Relaxed crystal structures

AuTi4N3 (P63/mmc), relaxed in r2SCAN:
{"group": "P6_3/mmc", "cell": {"a": 3.001, "c": 23.362}, "sites": [["Ti", "4f", "1/3", "2/3", 0.0533], ["Ti", "4e", 0, 0, 0.1531], ["Au", "2c", "1/3", "2/3", 0.25], ["N", "2a", 0, 0, 0], ["N", "4f", "2/3", "1/3", 0.1052]]}

Au2Ti7N6 (P-3m1), relaxed in PBEsol:
{"group": "P-3m1", "cell": {"a": 2.978, "c": 21.112}, "sites": [["Ti", "1a", 0, 0, 0], ["N", "2d", "1/3", "2/3", 0.0578], ["Ti", "2d", "2/3", "1/3", 0.1144], ["N", "2c", 0, 0, 0.1722], ["Ti", "2d", "1/3", "2/3", 0.2306], ["N", "2d", "2/3", "1/3", 0.2885], ["Ti", "2c", 0, 0, 0.3405], ["Au", "2d", "1/3", "2/3", 0.4439]]}

Au2Ti8N9 (P-3m1), relaxed in r2SCAN:
{"group": "P-3m1", "cell": {"a": 3.002, "c": 25.756}, "sites": [["N", "1a", 0, 0, 0], ["Ti", "2d", "1/3", "2/3", 0.0468], ["N", "2d", "2/3", "1/3", 0.0945], ["Ti", "2c", 0, 0, 0.1426], ["N", "2d", "1/3", "2/3", 0.1893], ["Ti", "2d", "2/3", "1/3", 0.2358], ["N", "2c", 0, 0, 0.2827], ["Ti", "2d", "1/3", "2/3", 0.3367], ["N", "2d", "2/3", "1/3", 0.3707], ["Au", "2d", "2/3", "1/3", 0.4562]]}

Ti13Mo6N21 (P-31m), relaxed in r2SCAN:
{"group": "P-31m", "cell": {"a": 5.08, "c": 17.707}, "sites": [["N", "1a", 0, 0, 0], ["N", "2c", "1/3", "2/3", 0], ["Ti", "6k", 0.3332, 0, 0.0716], ["N", "6k", 0.6666, 0, 0.1405], ["Ti", "2e", 0, 0, 0.2062], ["Ti", "4h", "1/3", "2/3", 0.2059], ["N", "6k", 0.3318, 0, 0.2829], ["Mo", "6k", 0.6641, 0, 0.3581], ["N", "6k", 0.3201, 0, 0.4271], ["Ti", "1b", 0, 0, 0.5]]}

Au3Ti10N9 (P-3m1), relaxed in r2SCAN:
{"group": "P-3m1", "cell": {"a": 2.999, "c": 30.871}, "sites": [["N", "1a", 0, 0, 0], ["Ti", "2d", "1/3", "2/3", 0.0391], ["N", "2d", "2/3", "1/3", 0.079], ["Ti", "2c", 0, 0, 0.1189], ["N", "2d", "1/3", "2/3", 0.1582], ["Ti", "2d", "2/3", "1/3", 0.1971], ["N", "2c", 0, 0, 0.237], ["Ti", "2d", "1/3", "2/3", 0.2773], ["N", "2d", "2/3", "1/3", 0.317], ["Ti", "2c", 0, 0, 0.3529], ["Au", "2d", "1/3", "2/3", 0.4233], ["Au", "1b", 0, 0, 0.5]]}

Ag2Ti8N9 (P-3m1), relaxed in r2SCAN:
{"group": "P-3m1", "cell": {"a": 3.003, "c": 25.775}, "sites": [["N", "1a", 0, 0, 0], ["Ti", "2d", "1/3", "2/3", 0.0468], ["N", "2d", "2/3", "1/3", 0.0944], ["Ti", "2c", 0, 0, 0.1425], ["N", "2d", "1/3", "2/3", 0.1892], ["Ti", "2d", "2/3", "1/3", 0.2356], ["N", "2c", 0, 0, 0.2825], ["Ti", "2d", "1/3", "2/3", 0.3367], ["N", "2d", "2/3", "1/3", 0.3703], ["Ag", "2d", "2/3", "1/3", 0.4568]]}

Au3Ti10N9 (R-3m), relaxed in r2SCAN:
{"group": "R-3m", "cell": {"a": 3.001, "c": 92.462}, "sites": [["N", "3a", 0, 0, 0], ["Ti", "6c", 0, 0, 0.3203], ["N", "6c", 0, 0, 0.3597], ["Ti", "6c", 0, 0, 0.0397], ["N", "6c", 0, 0, 0.2805], ["Ti", "6c", 0, 0, 0.3991], ["N", "6c", 0, 0, 0.0791], ["Ti", "6c", 0, 0, 0.2408], ["N", "6c", 0, 0, 0.4391], ["Ti", "6c", 0, 0, 0.1178], ["Au", "6c", 0, 0, 0.1921], ["Au", "3b", 0, 0, 0.5]]}

Au3Ti10N9 (P4mm), relaxed in r2SCAN:
{"group": "P4mm", "cell": {"a": 2.975, "c": 27.744}, "sites": [["Ti", "1a", 0, 0, 0], ["N", "1b", 0.5, 0.5, 0.002], ["N", "1a", 0, 0, 0.0759], ["Ti", "1b", 0.5, 0.5, 0.077], ["Ti", "1a", 0, 0, 0.1535], ["N", "1b", 0.5, 0.5, 0.1537], ["N", "1a", 0, 0, 0.2299], ["Ti", "1b", 0.5, 0.5, 0.23], ["Ti", "1a", 0, 0, 0.3068], ["N", "1b", 0.5, 0.5, 0.3062], ["N", "1a", 0, 0, 0.383], ["Ti", "1b", 0.5, 0.5, 0.3823], ["Ti", "1a", 0, 0, 0.4583], ["N", "1b", 0.5, 0.5, 0.4596], ["N", "1a", 0, 0, 0.5356], ["Ti", "1b", 0.5, 0.5, 0.5374], ["Ti", "1a", 0, 0, 0.6104], ["N", "1b", 0.5, 0.5, 0.6126], ["Ti", "1b", 0.5, 0.5, 0.6859], ["Au", "1a", 0, 0, 0.7531], ["Au", "1b", 0.5, 0.5, 0.8274], ["Au", "1a", 0, 0, 0.9008]]}
